Relaxed structures from a DFT study of the aqueous cleavage of the Si-Cl bond of SiCl3-Cl by HF; 3 further explicit waters

They can include metastable forms and fragments. Learned potentials proposed many of the starting structures.

The reactants' complex (4 Cl, 1 F, 7 H, 3 O and 1 Si atoms, singlet), relaxed in B3LYP-D4 in a continuum of water:
16
pbc="F F F"
Cl 2.3 2.197 0.599
Si 2.877 0.247 0.714
Cl 4.874 0.117 0.319
Cl 1.846 -0.858 -0.646
Cl 2.52 -0.465 2.59
F -1.438 -1.806 0.922
O -1.147 1.346 -1.195
O -1.499 -1.312 -1.835
O -0.953 0.525 1.346
H -0.327 1.671 -1.597
H -0.998 0.945 0.44
H -1.533 -1.632 -0.911
H -1.646 0.952 1.874
H -2.367 -1.529 -2.208
H -1.243 -0.827 1.14
H -1.267 0.43 -1.55

The products' complex (4 Cl, 1 F, 7 H, 3 O and 1 Si atoms, singlet), relaxed in B3LYP-D4 in a continuum of water:
16
pbc="F F F"
Cl 0.24 -2.884 -1.403
Si 0.687 -2.462 0.528
Cl 2.591 -1.796 0.716
Cl 0.384 -4.091 1.7
Cl -2.178 2.298 1.198
F -0.296 -1.317 1.034
O 0.757 0.653 -1.169
O -1.74 0.626 -1.351
O 0.863 1.854 1.023
H 1.147 1.268 1.743
H -0.286 0.607 -1.318
H 0.883 1.158 -0.25
H -2.106 -0.265 -1.228
H -1.988 1.132 -0.529
H 1.148 1.195 -1.877
H -0.106 2.023 1.183

An intermediate (4 Cl, 1 F, 7 H, 3 O and 1 Si atoms, singlet), relaxed in B3LYP-D4 in a continuum of water:
16
pbc="F F F"
Cl -1.438 -2.856 -2.214
Si -1.195 -1.777 -0.25
Cl -0.938 -0.564 1.659
Cl -3.1 -2.383 0.384
Cl 0.416 -3.007 0.29
F 1.917 2.228 0.135
O 2.117 0.307 1.513
O -0.461 2.111 -0.675
O -0.963 -0.347 -1.088
H -1.059 2.516 -0.02
H 1.208 -0.067 1.586
H 2.041 1.361 0.746
H -0.691 1.109 -0.767
H 0.498 2.198 -0.338
H -1.009 -0.443 -2.055
H 2.656 -0.385 1.093

An intermediate (4 Cl, 1 F, 7 H, 3 O and 1 Si atoms, singlet), relaxed in B3LYP-D4 in a continuum of water:
16
pbc="F F F"
Cl 0.824 -0.195 -4.296
Si 0.89 -0.872 -2.179
Cl -1.119 -0.283 -1.882
Cl 1.339 -2.847 -2.776
Cl 2.447 0.487 -1.743
F 0.941 -1.4 -0.551
O 0.194 -0.066 1.6
O 0.406 2.395 0.984
O -2.278 -0.528 2.017
H -2.762 -0.664 1.185
H 0.29 0.933 1.347
H 0.49 -0.598 0.818
H 1.301 2.731 1.155
H 0.269 2.519 0.03
H -2.424 -1.341 2.529
H -0.806 -0.27 1.761
